Relaxed structures from a DFT study of Sb on Ga's site at the prismatic stacking fault on (11-20) in GaN (P63mc)

They can include metastable forms and reference structures, such as a clean host or a free molecule. Learned potentials proposed many of the starting structures, and made any amorphous part.

A guest at one site (Ga119N120Sb), relaxed in r2SCAN:
240
Lattice="10.3685 0 0 0 11.0286 0 -2.5921 0 24.0629" pbc="T T T"
Ga -0.004 0.911 0.727
N 3.229 0.91 0.718
Ga 5.181 0.912 0.73
N 8.412 0.911 0.728
N 0.636 4.589 0.733
Ga 2.589 4.589 0.731
N 5.82 4.59 0.736
Ga 7.773 4.59 0.734
Ga -0.004 6.426 0.731
N 3.228 6.426 0.728
Ga 5.181 6.426 0.732
N 8.412 6.427 0.73
N 0.636 10.103 0.732
Ga 2.589 10.102 0.729
N 5.82 10.103 0.735
Ga 7.773 10.103 0.733
N 0.635 1.828 2.317
Ga 2.588 1.828 2.303
N 5.822 1.829 2.318
Ga 7.773 1.829 2.318
Ga -0.003 3.666 2.322
N 3.228 3.665 2.319
Ga 5.181 3.666 2.323
N 8.413 3.667 2.323
N 0.636 7.341 2.323
Ga 2.589 7.34 2.319
N 5.821 7.341 2.324
Ga 7.773 7.342 2.323
Ga -0.003 9.178 2.321
N 3.228 9.176 2.316
Ga 5.181 9.178 2.322
N 8.413 9.179 2.321
Ga -0.005 0.901 3.902
N 3.231 0.898 3.876
Ga 5.182 0.902 3.901
N 8.413 0.904 3.904
N 0.636 4.58 3.915
Ga 2.59 4.582 3.912
N 5.82 4.581 3.916
Ga 7.773 4.583 3.915
Ga -0.003 6.417 3.911
N 3.229 6.417 3.906
Ga 5.181 6.418 3.912
N 8.413 6.421 3.912
N 0.636 10.092 3.913
Ga 2.59 10.091 3.908
N 5.82 10.093 3.915
Ga 7.773 10.095 3.913
N 0.634 1.819 5.491
Ga 2.586 1.822 5.451
N 5.826 1.82 5.488
Ga 7.776 1.825 5.494
Ga -0.003 3.656 5.505
N 3.229 3.656 5.501
Ga 5.183 3.655 5.505
N 8.413 3.664 5.507
N 0.636 7.328 5.507
Ga 2.59 7.328 5.501
N 5.821 7.331 5.506
Ga 7.774 7.338 5.504
Ga -0.002 9.167 5.503
N 3.228 9.164 5.496
Ga 5.181 9.167 5.505
N 8.412 9.176 5.506
N 3.23 0.892 7.002
Ga -0.002 0.884 7.072
Ga 5.177 0.888 7.062
N 8.419 0.906 7.081
N 0.639 4.56 7.102
Ga 2.589 4.572 7.098
N 5.82 4.564 7.102
Ga 7.772 4.587 7.096
Ga -0.007 6.394 7.088
N 3.23 6.397 7.081
Ga 5.18 6.398 7.089
N 8.412 6.42 7.093
N 0.639 10.079 7.096
Ga 2.593 10.085 7.087
N 5.816 10.081 7.102
Ga 7.768 10.102 7.092
Ga 2.602 1.816 8.58
N 5.852 1.826 8.635
N 0.65 1.807 8.669
Ga 7.783 1.849 8.665
Ga 0.01 3.64 8.707
N 3.236 3.645 8.7
Ga 5.183 3.641 8.705
N 8.432 3.67 8.688
N 0.642 7.317 8.674
Ga 2.586 7.307 8.678
N 5.832 7.322 8.675
Ga 7.774 7.348 8.69
Ga -0.002 9.14 8.684
N 3.228 9.113 8.659
Ga 5.168 9.14 8.695
N 8.422 9.173 8.676
N 3.338 0.742 9.932
Ga -0.048 0.88 10.195
Ga 5.245 0.862 10.156
N 8.398 0.946 10.224
Ga 0.006 6.429 10.243
Ga 5.185 6.435 10.243
N 3.244 6.459 10.245
N 8.432 6.477 10.246
N 0.642 10.022 10.248
Ga 2.59 10.025 10.228
Ga 7.775 10.052 10.249
N 0.659 4.524 10.264
Ga 2.604 4.525 10.306
N 5.837 4.524 10.264
Ga 7.782 4.568 10.254
N 5.843 10.001 10.264
Sb 2.587 1.448 11.836
N 0.559 0.945 12.086
Ga 7.768 0.937 12.086
N 5.813 1.014 12.065
N 8.437 4.544 12.104
Ga 0.012 4.584 12.113
Ga 5.199 4.607 12.124
N 0.652 6.498 12.095
Ga 2.598 6.489 12.1
N 5.846 6.51 12.091
Ga 7.786 6.456 12.096
Ga -0.013 10.067 12.098
N 8.414 10.052 12.095
Ga 5.16 10.151 12.109
N 3.203 10.253 12.1
N 3.263 4.624 12.173
Ga -0.001 7.383 13.649
N 3.229 7.437 13.647
Ga 5.175 7.4 13.638
Ga 2.584 9.277 13.64
N 8.405 1.836 13.661
Ga -0.025 1.864 13.672
Ga 5.203 1.876 13.679
N 0.655 3.681 13.678
Ga 2.611 3.724 13.725
N 5.841 3.702 13.682
Ga 7.779 3.671 13.658
N 8.42 7.361 13.662
N 0.642 9.208 13.668
N 5.811 9.23 13.659
Ga 7.758 9.182 13.65
N 3.275 1.893 13.84
Ga 7.769 6.437 15.249
N 0.637 6.458 15.245
Ga 2.588 6.486 15.247
N 5.817 6.47 15.24
N 8.406 10.106 15.247
N 0.626 0.935 15.257
Ga 2.58 0.922 15.318
N 5.831 0.935 15.262
Ga 7.773 0.912 15.261
Ga -0.003 4.621 15.261
Ga 5.183 4.634 15.265
N 8.415 4.601 15.253
N 3.234 4.656 15.295
Ga -0.013 10.128 15.256
N 3.223 10.127 15.274
Ga 5.172 10.138 15.263
N 8.413 1.846 16.843
Ga 5.177 1.856 16.849
N 0.637 3.691 16.844
N 5.821 3.694 16.844
Ga 7.773 3.684 16.843
Ga -0.005 7.366 16.84
N 3.228 7.376 16.849
Ga 5.18 7.372 16.841
N 8.41 7.358 16.838
N 0.631 9.204 16.841
N 5.819 9.207 16.843
Ga 7.771 9.196 16.842
Ga -0.004 1.854 16.85
N 3.226 1.861 16.892
Ga 2.592 3.699 16.863
Ga 2.585 9.206 16.854
N 0.633 0.927 18.437
N 5.82 0.93 18.436
Ga 7.771 0.925 18.434
N -1.957 4.602 18.435
Ga -0.004 4.606 18.437
Ga 5.181 4.608 18.439
N 0.635 6.444 18.43
Ga 2.588 6.446 18.435
N 5.819 6.445 18.43
Ga 7.772 6.44 18.431
N -1.959 10.116 18.433
Ga -0.006 10.119 18.435
N 3.226 10.122 18.445
Ga 5.179 10.122 18.437
Ga 2.587 0.931 18.461
N 3.229 4.612 18.452
N -1.958 1.843 20.025
Ga -0.006 1.844 20.026
N 3.229 1.848 20.045
Ga 5.181 1.845 20.029
N 0.635 3.681 20.024
Ga 2.589 3.684 20.034
N 5.82 3.682 20.026
Ga 7.772 3.681 20.025
N -1.957 7.357 20.023
Ga -0.004 7.358 20.023
N 3.227 7.36 20.028
Ga 5.18 7.359 20.024
N 0.635 9.195 20.023
Ga 2.588 9.196 20.03
N 5.819 9.196 20.024
Ga 7.772 9.194 20.023
N 0.635 0.919 21.611
Ga 2.588 0.92 21.623
N 5.82 0.919 21.615
Ga 7.772 0.919 21.613
N -1.957 4.597 21.616
Ga -0.004 4.598 21.616
N 3.228 4.6 21.623
Ga 5.181 4.598 21.617
N 0.635 6.434 21.611
Ga 2.588 6.436 21.616
N 5.82 6.435 21.612
Ga 7.772 6.434 21.613
N -1.957 10.11 21.615
Ga -0.004 10.11 21.614
N 3.227 10.112 21.621
Ga 5.18 10.111 21.616
N -1.957 1.836 23.203
Ga -0.005 1.836 23.2
N 3.229 1.838 23.21
Ga 5.181 1.836 23.205
N 0.635 3.673 23.203
Ga 2.589 3.674 23.208
N 5.82 3.674 23.205
Ga 7.773 3.673 23.204
N -1.957 7.35 23.205
Ga -0.004 7.349 23.203
N 3.228 7.351 23.208
Ga 5.181 7.35 23.205
N 0.636 9.186 23.201
Ga 2.588 9.187 23.207
N 5.82 9.187 23.204
Ga 7.773 9.187 23.203

A guest at one site (Ga119N120Sb), relaxed in r2SCAN:
240
Lattice="10.3685 0 0 0 11.0286 0 -2.5921 0 24.0629" pbc="T T T"
Ga -0.005 0.919 0.736
N 3.227 0.92 0.735
Ga 5.18 0.919 0.735
N 8.411 0.919 0.735
N 0.634 4.596 0.731
Ga 2.588 4.596 0.731
N 5.819 4.595 0.725
Ga 7.772 4.595 0.729
Ga -0.005 6.433 0.731
N 3.227 6.433 0.73
Ga 5.18 6.432 0.729
N 8.411 6.433 0.73
N 0.635 10.111 0.73
Ga 2.587 10.111 0.731
N 5.819 10.11 0.729
Ga 7.772 10.11 0.731
N 0.637 1.843 2.324
Ga 2.591 1.844 2.324
N 5.822 1.843 2.323
Ga 7.775 1.843 2.324
Ga -0.002 3.68 2.324
N 3.23 3.681 2.323
Ga 5.183 3.68 2.32
N 8.414 3.68 2.321
N 0.637 7.357 2.318
Ga 2.59 7.359 2.317
N 5.822 7.357 2.316
Ga 7.775 7.357 2.319
Ga -0.002 9.195 2.322
N 3.23 9.196 2.321
Ga 5.183 9.194 2.321
N 8.414 9.195 2.323
Ga 0.001 0.927 3.918
N 3.232 0.931 3.916
Ga 5.186 0.927 3.916
N 8.417 0.928 3.916
N 0.641 4.603 3.912
Ga 2.594 4.607 3.911
N 5.825 4.603 3.908
Ga 7.778 4.605 3.911
Ga 0.001 6.441 3.91
N 3.233 6.444 3.905
Ga 5.186 6.441 3.908
N 8.417 6.442 3.91
N 0.64 10.118 3.91
Ga 2.593 10.122 3.909
N 5.825 10.118 3.908
Ga 7.778 10.119 3.911
N 0.643 1.848 5.509
N 5.829 1.848 5.505
Ga 2.597 1.858 5.506
Ga 7.782 1.853 5.507
Ga 0.006 3.685 5.506
N 3.237 3.694 5.503
Ga 5.19 3.685 5.501
N 8.421 3.69 5.503
N 0.643 7.363 5.498
Ga 2.597 7.371 5.49
N 5.828 7.363 5.497
Ga 7.78 7.367 5.499
Ga 0.004 9.202 5.503
N 3.234 9.21 5.501
Ga 5.188 9.202 5.501
N 8.419 9.205 5.504
Ga 0.005 0.929 7.101
Ga 5.188 0.93 7.095
N 8.422 0.946 7.101
N 3.237 0.96 7.101
N 0.649 4.599 7.097
Ga 2.599 4.621 7.087
N 5.833 4.599 7.091
Ga 7.784 4.615 7.088
Ga 0.002 6.433 7.082
Ga 5.192 6.435 7.082
N 3.241 6.454 7.074
N 8.421 6.45 7.088
N 0.644 10.125 7.089
N 5.83 10.125 7.086
Ga 7.779 10.141 7.086
Ga 2.595 10.156 7.079
Ga 2.595 7.419 8.637
N 0.661 1.846 8.699
Ga 2.606 1.877 8.715
N 5.844 1.851 8.689
Ga 7.791 1.869 8.705
Ga 0.024 3.674 8.703
N 3.254 3.71 8.687
Ga 5.2 3.677 8.693
N 8.447 3.694 8.677
N 0.655 7.373 8.655
N 5.846 7.371 8.658
Ga 7.789 7.39 8.679
Ga 0.005 9.195 8.682
N 3.25 9.23 8.65
Ga 5.191 9.192 8.676
N 8.432 9.212 8.667
Ga 5.202 0.931 10.245
N 3.262 0.96 10.247
N 8.448 0.972 10.249
N 5.87 4.595 10.216
Ga 7.802 4.623 10.215
Ga 2.636 4.67 10.222
Ga 0.032 6.485 10.229
Ga 5.195 6.498 10.23
N 8.463 6.521 10.234
N 3.25 6.589 10.2
N 0.665 10.049 10.247
Ga 2.607 10.089 10.236
N 5.845 10.051 10.24
Ga 7.785 10.091 10.238
Ga 0.022 0.93 10.261
N 0.683 4.58 10.25
N 3.428 4.798 12.037
N 0.635 0.924 12.131
Ga 2.597 0.926 12.102
Ga 7.799 0.91 12.093
N 5.87 0.954 12.086
Ga -0.044 4.618 12.08
Ga 5.334 4.648 12.085
N 8.398 4.568 12.08
N 0.666 6.515 12.094
Ga 7.81 6.502 12.08
Ga 2.615 6.593 12.053
N 5.886 6.564 12.07
N 3.249 10.023 12.082
N 8.432 10.026 12.087
Ga 0.004 10.065 12.101
Ga 5.19 10.088 12.095
Sb 2.498 3.454 13.252
N 5.851 3.662 13.639
Ga 5.178 7.382 13.642
Ga -0.05 1.826 13.665
Ga 5.289 1.797 13.677
N 8.392 1.811 13.675
N 0.416 3.723 13.727
Ga 7.802 3.659 13.655
N 8.426 7.348 13.68
Ga -0.001 7.37 13.666
N 3.237 7.374 13.673
N 0.65 9.188 13.677
Ga 2.593 9.189 13.666
N 5.831 9.202 13.672
Ga 7.774 9.171 13.655
N 3.399 1.591 13.776
N 3.168 4.489 15.102
Ga 5.15 4.571 15.207
Ga 2.569 6.376 15.207
N 5.781 6.418 15.229
Ga 2.594 0.831 15.326
N 0.638 0.92 15.261
N 5.862 0.894 15.296
Ga 7.788 0.885 15.284
Ga -0.08 4.634 15.319
N 8.349 4.594 15.278
N 0.623 6.437 15.26
Ga 7.733 6.422 15.253
N 3.229 10.041 15.293
Ga -0.002 10.106 15.262
Ga 5.177 10.105 15.266
N 8.421 10.084 15.258
Ga 2.567 3.641 16.79
N 5.778 3.666 16.821
Ga -0.018 7.349 16.848
N 3.211 7.282 16.82
Ga 5.162 7.327 16.833
N 8.395 7.336 16.84
N 5.812 9.164 16.846
Ga 7.765 9.173 16.846
Ga -0.009 1.835 16.853
N 3.218 1.812 16.87
Ga 5.17 1.82 16.852
N 8.41 1.834 16.857
N 0.618 3.673 16.852
Ga 7.733 3.662 16.851
Ga 2.581 9.127 16.857
N 0.629 9.179 16.852
N 0.627 0.907 18.442
N 5.812 0.902 18.442
Ga 7.765 0.906 18.441
N -1.975 4.581 18.436
Ga -0.02 4.583 18.445
N 3.207 4.564 18.394
Ga 5.158 4.58 18.421
N 0.618 6.421 18.436
Ga 2.57 6.4 18.425
N 5.805 6.415 18.427
Ga 7.758 6.419 18.433
N -1.965 10.098 18.435
Ga -0.012 10.1 18.439
N 3.22 10.078 18.435
Ga 5.173 10.09 18.434
Ga 2.579 0.892 18.452
N -1.966 1.829 20.029
Ga -0.013 1.828 20.03
N 3.22 1.822 20.031
Ga 5.172 1.825 20.028
N 0.626 3.665 20.028
Ga 2.579 3.658 20.007
N 5.805 3.665 20.015
Ga 7.76 3.666 20.027
N -1.967 7.342 20.021
Ga -0.015 7.343 20.025
N 3.217 7.331 20.012
Ga 5.171 7.338 20.018
N 0.627 9.179 20.028
Ga 2.581 9.17 20.028
N 5.812 9.175 20.026
Ga 7.764 9.179 20.026
N 0.629 0.911 21.62
Ga 2.582 0.908 21.621
N 5.814 0.91 21.619
Ga 7.766 0.911 21.62
N -1.964 4.589 21.614
Ga -0.011 4.588 21.616
N 3.219 4.583 21.599
Ga 5.172 4.587 21.608
N 0.628 6.425 21.614
Ga 2.581 6.421 21.609
N 5.812 6.424 21.611
Ga 7.765 6.426 21.614
N -1.963 10.103 21.614
Ga -0.01 10.102 21.617
N 3.222 10.098 21.614
Ga 5.175 10.1 21.615
N -1.96 1.836 23.207
Ga -0.008 1.835 23.208
N 3.224 1.834 23.206
Ga 5.177 1.834 23.207
N 0.632 3.672 23.206
Ga 2.585 3.671 23.198
N 5.815 3.672 23.201
Ga 7.768 3.673 23.206
N -1.961 7.349 23.201
Ga -0.008 7.349 23.203
N 3.224 7.346 23.197
Ga 5.177 7.348 23.201
N 0.632 9.186 23.207
Ga 2.585 9.184 23.206
N 5.816 9.185 23.206
Ga 7.769 9.186 23.206

A guest at one site (Ga119N120Sb), relaxed in r2SCAN:
240
Lattice="10.3685 0 0 0 11.0286 0 -2.5921 0 24.0629" pbc="T T T"
Ga -0.002 0.92 0.728
N 3.23 0.919 0.728
Ga 5.182 0.92 0.73
N 8.414 0.92 0.731
N 0.637 4.597 0.734
Ga 2.59 4.596 0.733
N 5.822 4.597 0.741
Ga 7.774 4.597 0.734
Ga -0.002 6.434 0.73
N 3.229 6.433 0.732
Ga 5.182 6.434 0.734
N 8.414 6.434 0.732
N 0.638 10.111 0.731
Ga 2.59 10.111 0.728
N 5.822 10.112 0.735
Ga 7.775 10.112 0.73
N 0.634 1.836 2.321
Ga 2.587 1.836 2.318
N 5.819 1.836 2.323
Ga 7.771 1.837 2.32
Ga -0.005 3.673 2.32
N 3.226 3.673 2.324
Ga 5.179 3.673 2.325
N 8.411 3.674 2.323
Ga 2.587 7.35 2.321
N 0.634 7.351 2.322
N 5.818 7.35 2.327
Ga 7.771 7.351 2.321
Ga -0.005 9.188 2.317
N 3.227 9.186 2.317
Ga 5.179 9.187 2.319
N 8.411 9.188 2.319
Ga -0.008 0.912 3.907
N 3.223 0.912 3.907
Ga 5.176 0.911 3.908
N 8.408 0.915 3.909
N 0.63 4.59 3.913
Ga 2.583 4.589 3.913
N 5.814 4.589 3.918
Ga 7.767 4.592 3.911
Ga -0.009 6.427 3.908
N 3.222 6.426 3.912
Ga 5.175 6.426 3.912
N 8.407 6.429 3.911
N 0.632 10.104 3.909
Ga 2.584 10.103 3.905
N 5.816 10.103 3.911
Ga 7.769 10.106 3.908
N 0.628 1.829 5.5
Ga 2.581 1.829 5.496
N 5.813 1.827 5.501
Ga 7.765 1.834 5.498
Ga -0.013 3.665 5.498
N 3.218 3.666 5.507
Ga 5.171 3.662 5.504
N 8.402 3.672 5.502
N 0.627 7.342 5.502
Ga 2.58 7.342 5.503
N 5.811 7.339 5.507
Ga 7.764 7.348 5.499
Ga -0.01 9.18 5.496
N 3.221 9.179 5.493
Ga 5.174 9.177 5.497
N 8.405 9.185 5.498
Ga -0.014 0.901 7.082
N 3.22 0.91 7.083
Ga 5.171 0.896 7.082
N 8.404 0.92 7.088
N 0.619 4.577 7.091
Ga 2.569 4.585 7.092
N 5.803 4.572 7.1
Ga 7.754 4.596 7.085
Ga -0.021 6.41 7.08
N 3.214 6.415 7.093
Ga 5.165 6.405 7.087
N 8.397 6.43 7.089
N 0.629 10.096 7.085
Ga 2.58 10.103 7.075
N 5.813 10.09 7.087
Ga 7.762 10.115 7.08
N 3.235 9.15 8.642
N 0.637 1.829 8.668
Ga 2.58 1.83 8.681
N 5.822 1.824 8.667
Ga 7.767 1.846 8.685
Ga -0.026 3.649 8.683
Ga 5.156 3.641 8.694
N 3.211 3.661 8.692
N 8.398 3.676 8.677
N 0.635 7.342 8.66
Ga 2.577 7.335 8.687
N 5.81 7.324 8.678
Ga 7.755 7.363 8.68
Ga -0.013 9.165 8.673
Ga 5.178 9.151 8.677
N 8.414 9.182 8.66
Ga 0.01 0.916 10.227
N 3.25 0.914 10.202
Ga 5.193 0.904 10.219
N 8.443 0.956 10.223
N 0.618 4.547 10.229
Ga 7.726 4.586 10.222
Ga 5.158 6.435 10.245
Ga -0.02 6.47 10.221
N 8.405 6.493 10.237
N 0.651 10.034 10.229
Ga 2.593 10.029 10.2
N 5.844 10.026 10.226
Ga 7.782 10.077 10.228
N 5.786 4.529 10.253
Ga 2.554 4.561 10.252
N 3.214 6.451 10.266
Ga 2.607 0.822 12.034
N 5.882 0.951 12.046
Ga -0.11 4.622 12.032
N 3.251 9.944 12.027
Ga 7.801 0.914 12.068
N 0.665 0.962 12.08
Ga 5.187 4.573 12.123
N 8.33 4.554 12.066
N 0.625 6.506 12.073
Ga 2.561 6.459 12.113
N 5.8 6.488 12.095
Ga 7.743 6.461 12.089
N 8.441 10.036 12.076
Ga 0.009 10.075 12.082
Ga 5.189 10.075 12.075
N 3.207 4.51 12.151
N 3.399 1.54 13.564
Ga -0.047 1.838 13.623
Ga 5.28 1.796 13.628
N 8.391 1.815 13.65
N 0.381 3.729 13.589
Ga -0.006 7.379 13.642
N 8.422 7.353 13.646
Ga 2.599 9.174 13.641
Ga 7.777 9.179 13.642
N 5.815 3.67 13.689
Ga 7.777 3.659 13.65
N 3.231 7.349 13.669
Ga 5.175 7.383 13.654
N 0.655 9.199 13.656
N 5.832 9.205 13.654
Sb 2.531 3.53 13.861
N 0.649 0.936 15.22
Ga 2.611 0.888 15.236
N 0.64 6.458 15.245
N 5.86 6.499 15.249
Ga 0.008 10.126 15.244
N 8.428 10.097 15.24
N 5.855 0.918 15.265
Ga 7.792 0.9 15.263
Ga -0.057 4.638 15.259
N 8.375 4.607 15.26
Ga 5.273 4.658 15.303
Ga 2.597 6.521 15.306
Ga 7.788 6.46 15.254
N 3.236 10.08 15.254
Ga 5.187 10.124 15.252
N 3.381 4.804 15.455
N 8.445 1.842 16.835
Ga 0.03 1.858 16.823
N 3.247 1.852 16.824
Ga 5.202 1.851 16.838
N 0.651 3.708 16.825
Ga 0.011 7.375 16.848
Ga 5.189 7.377 16.85
N 8.432 7.365 16.847
N 0.644 9.215 16.839
N 5.836 9.211 16.844
Ga 7.786 9.2 16.842
Ga 2.617 3.71 16.869
N 5.855 3.679 16.869
Ga 7.794 3.675 16.861
N 3.239 7.418 16.893
Ga 2.596 9.227 16.868
N 0.654 0.941 18.423
Ga 2.608 0.946 18.433
N 5.837 0.935 18.435
Ga 7.79 0.931 18.43
N -1.937 4.607 18.442
Ga 0.015 4.611 18.435
Ga 5.19 4.607 18.444
N 0.652 6.449 18.434
Ga 2.606 6.449 18.449
N 5.832 6.445 18.434
Ga 7.785 6.442 18.433
N -1.944 10.122 18.433
Ga 0.008 10.131 18.431
N 3.243 10.144 18.449
Ga 5.196 10.128 18.435
N 3.239 4.608 18.476
N -1.944 1.848 20.023
Ga 0.009 1.851 20.019
N 3.241 1.854 20.031
Ga 5.194 1.851 20.025
N 0.646 3.687 20.027
Ga 2.598 3.688 20.047
N 5.834 3.687 20.033
Ga 7.785 3.686 20.028
N -1.946 7.363 20.025
Ga 0.007 7.366 20.024
N 3.239 7.369 20.039
Ga 5.192 7.364 20.026
N 0.646 9.204 20.02
Ga 2.6 9.206 20.027
N 5.831 9.201 20.023
Ga 7.783 9.2 20.021
N 0.644 0.927 21.61
Ga 2.597 0.927 21.614
N 5.829 0.926 21.615
Ga 7.781 0.926 21.611
N -1.948 4.604 21.62
Ga 0.004 4.604 21.616
N 3.237 4.607 21.634
Ga 5.189 4.604 21.62
N 0.643 6.442 21.614
Ga 2.597 6.443 21.622
N 5.829 6.441 21.616
Ga 7.781 6.441 21.613
N -1.948 10.117 21.614
Ga 0.005 10.118 21.612
N 3.237 10.12 21.621
Ga 5.189 10.118 21.614
N -1.951 1.843 23.204
Ga 0.002 1.843 23.201
N 3.233 1.844 23.208
Ga 5.186 1.843 23.204
N 0.64 3.68 23.206
Ga 2.593 3.681 23.213
N 5.826 3.68 23.209
Ga 7.778 3.68 23.205
N -1.951 7.358 23.206
Ga 0.001 7.358 23.205
N 3.233 7.359 23.213
Ga 5.186 7.358 23.205
N 0.641 9.195 23.202
Ga 2.594 9.196 23.205
N 5.825 9.195 23.204
Ga 7.778 9.195 23.201

A guest at one site (Ga119N120Sb), relaxed in r2SCAN:
240
Lattice="10.3685 0 0 0 11.0286 0 -2.5921 0 24.0629" pbc="T T T"
Ga -0.008 0.915 0.738
N 3.224 0.914 0.736
Ga 5.176 0.914 0.75
N 8.409 0.914 0.738
N 0.632 4.593 0.734
Ga 2.585 4.593 0.736
N 5.817 4.594 0.739
Ga 7.769 4.593 0.738
Ga -0.008 6.429 0.735
N 3.224 6.429 0.732
Ga 5.177 6.429 0.738
N 8.409 6.429 0.734
N 0.632 10.107 0.733
Ga 2.584 10.106 0.735
N 5.817 10.107 0.739
Ga 7.769 10.106 0.738
N 0.634 1.837 2.323
Ga 2.586 1.837 2.322
N 5.82 1.837 2.331
Ga 7.772 1.836 2.328
Ga -0.005 3.673 2.326
N 3.227 3.673 2.323
Ga 5.18 3.673 2.329
N 8.411 3.673 2.325
N 0.634 7.35 2.321
N 5.819 7.35 2.324
Ga 7.772 7.35 2.324
Ga 2.587 7.35 2.321
Ga -0.005 9.187 2.324
N 3.227 9.186 2.32
Ga 5.179 9.185 2.327
N 8.411 9.186 2.324
Ga -0.003 0.915 3.913
N 3.23 0.916 3.903
Ga 5.182 0.914 3.916
N 8.414 0.916 3.913
N 0.637 4.593 3.913
Ga 2.59 4.596 3.913
N 5.822 4.593 3.915
Ga 7.774 4.594 3.916
Ga -0.003 6.43 3.912
N 3.23 6.431 3.905
Ga 5.182 6.429 3.913
N 8.413 6.431 3.911
N 0.637 10.107 3.911
Ga 2.59 10.108 3.908
N 5.822 10.106 3.912
Ga 7.774 10.108 3.914
N 0.639 1.835 5.499
Ga 2.592 1.842 5.487
N 5.827 1.835 5.501
Ga 7.778 1.84 5.503
Ga 0 3.671 5.505
N 3.232 3.677 5.5
Ga 5.185 3.67 5.506
N 8.416 3.677 5.506
N 0.639 7.348 5.5
N 5.824 7.347 5.501
Ga 2.592 7.353 5.493
Ga 7.776 7.353 5.502
Ga 0 9.186 5.502
N 3.231 9.19 5.494
Ga 5.184 9.185 5.501
N 8.416 9.19 5.503
Ga 0 0.909 7.085
N 3.237 0.93 7.061
Ga 5.186 0.909 7.084
N 8.42 0.926 7.09
N 0.642 4.584 7.094
Ga 2.592 4.601 7.088
N 5.826 4.581 7.096
Ga 7.776 4.601 7.093
Ga -0.003 6.417 7.083
N 3.234 6.431 7.073
Ga 5.184 6.414 7.083
N 8.417 6.435 7.088
N 0.642 10.105 7.089
Ga 2.593 10.128 7.074
N 5.827 10.103 7.086
Ga 7.777 10.121 7.086
N 3.248 9.183 8.638
N 0.659 1.835 8.67
N 5.847 1.835 8.668
Ga 2.604 1.855 8.655
Ga 7.789 1.855 8.688
Ga 0.01 3.66 8.697
N 3.246 3.686 8.684
Ga 5.191 3.658 8.699
N 8.433 3.681 8.682
N 0.648 7.347 8.661
N 5.841 7.343 8.659
Ga 2.592 7.374 8.65
Ga 7.781 7.368 8.68
Ga 0.004 9.17 8.681
Ga 5.189 9.163 8.673
N 8.431 9.19 8.666
N 3.272 0.9 10.136
Ga 0.022 0.916 10.224
Ga 5.212 0.911 10.217
N 8.457 0.954 10.225
N 0.671 4.555 10.241
Ga 2.615 4.626 10.238
N 5.842 4.552 10.248
Ga 7.786 4.587 10.241
Ga 0.006 6.459 10.23
N 3.254 6.542 10.211
Ga 5.194 6.468 10.233
N 8.435 6.495 10.236
N 0.67 10.037 10.24
N 5.849 10.024 10.231
Ga 2.613 10.056 10.212
Ga 7.788 10.077 10.234
N 5.917 0.936 12.046
Ga 2.615 0.976 11.952
Ga 7.828 0.915 12.073
N 0.665 0.966 12.088
Ga 0.026 4.598 12.088
Ga 5.182 4.612 12.096
N 8.456 4.554 12.084
N 3.248 4.7 12.083
N 0.653 6.52 12.08
Ga 2.597 6.534 12.065
N 5.85 6.522 12.08
Ga 7.788 6.46 12.086
N 8.453 10.032 12.084
Ga 0.023 10.084 12.09
N 3.249 10.063 12.08
Ga 5.195 10.094 12.081
N 3.457 2.093 13.129
Ga 5.266 1.907 13.529
N 8.411 1.839 13.649
Ga -0.024 1.859 13.627
Ga 2.615 3.716 13.567
Ga 7.802 3.684 13.638
Ga -0.005 7.369 13.646
Ga 5.18 7.377 13.642
Ga 2.585 9.183 13.633
Ga 7.762 9.166 13.631
N 0.66 3.675 13.654
N 5.88 3.736 13.652
N 8.421 7.346 13.664
N 3.236 7.374 13.67
N 0.642 9.199 13.677
N 5.821 9.203 13.658
Ga 7.757 0.915 15.243
Sb 2.583 1.042 15.184
N 5.781 0.961 15.22
Ga 0.007 4.597 15.248
N 3.225 4.572 15.243
Ga 5.18 4.608 15.241
N 0.636 6.436 15.245
Ga 2.587 6.42 15.242
N 5.813 6.449 15.245
Ga 7.766 6.42 15.247
Ga 5.202 10.127 15.248
N 8.352 10.085 15.247
N 0.443 0.886 15.297
N 8.427 4.589 15.253
Ga -0.077 10.068 15.265
N 3.229 10.056 15.284
N 0.629 3.666 16.847
N 5.814 3.697 16.841
Ga 7.762 3.689 16.841
Ga -0.015 7.336 16.843
N 3.216 7.333 16.848
N 8.4 7.344 16.841
Ga 5.169 7.353 16.839
N 0.614 9.178 16.849
N 5.798 9.197 16.847
Ga 7.748 9.177 16.849
Ga -0.071 1.847 16.891
N 8.357 1.84 16.856
Ga 5.216 1.854 16.868
Ga 2.585 3.701 16.868
Ga 2.564 9.158 16.876
N 3.266 1.872 17.035
N -1.964 4.593 18.439
Ga -0.012 4.592 18.442
Ga 5.171 4.601 18.439
N 0.625 6.428 18.439
Ga 2.578 6.433 18.448
N 5.811 6.438 18.435
Ga 7.763 6.43 18.436
N -1.972 10.101 18.436
Ga -0.022 10.1 18.443
Ga 5.163 10.107 18.443
N 0.614 0.912 18.455
Ga 2.565 0.901 18.529
N 5.813 0.909 18.453
Ga 7.756 0.908 18.453
N 3.219 4.606 18.458
N 3.207 10.097 18.455
N -1.968 1.835 20.035
Ga -0.018 1.835 20.048
Ga 5.168 1.836 20.04
N 0.627 3.67 20.031
Ga 2.58 3.672 20.042
N 5.809 3.674 20.026
Ga 7.762 3.673 20.029
N -1.968 7.349 20.027
Ga -0.016 7.347 20.03
N 3.219 7.349 20.036
Ga 5.172 7.35 20.03
N 0.623 9.184 20.032
Ga 2.575 9.18 20.049
N 5.807 9.188 20.03
Ga 7.76 9.185 20.031
N 3.218 1.836 20.088
N 0.625 0.911 21.63
N 5.812 0.915 21.626
Ga 7.763 0.914 21.626
N -1.965 4.592 21.618
Ga -0.012 4.592 21.621
N 3.221 4.594 21.627
Ga 5.173 4.592 21.621
N 0.627 6.428 21.618
Ga 2.58 6.428 21.625
N 5.812 6.429 21.618
Ga 7.764 6.429 21.618
N -1.967 10.106 21.618
Ga -0.015 10.104 21.624
N 3.219 10.105 21.63
Ga 5.172 10.107 21.624
Ga 2.577 0.912 21.658
N -1.964 1.836 23.211
Ga -0.012 1.836 23.216
N 3.224 1.838 23.232
Ga 5.175 1.836 23.216
N 0.63 3.672 23.209
Ga 2.583 3.673 23.217
N 5.814 3.673 23.209
Ga 7.766 3.673 23.21
N -1.963 7.349 23.206
Ga -0.01 7.348 23.208
N 3.222 7.348 23.211
Ga 5.175 7.349 23.21
N 0.629 9.184 23.209
Ga 2.582 9.183 23.218
N 5.814 9.185 23.21
Ga 7.766 9.186 23.21
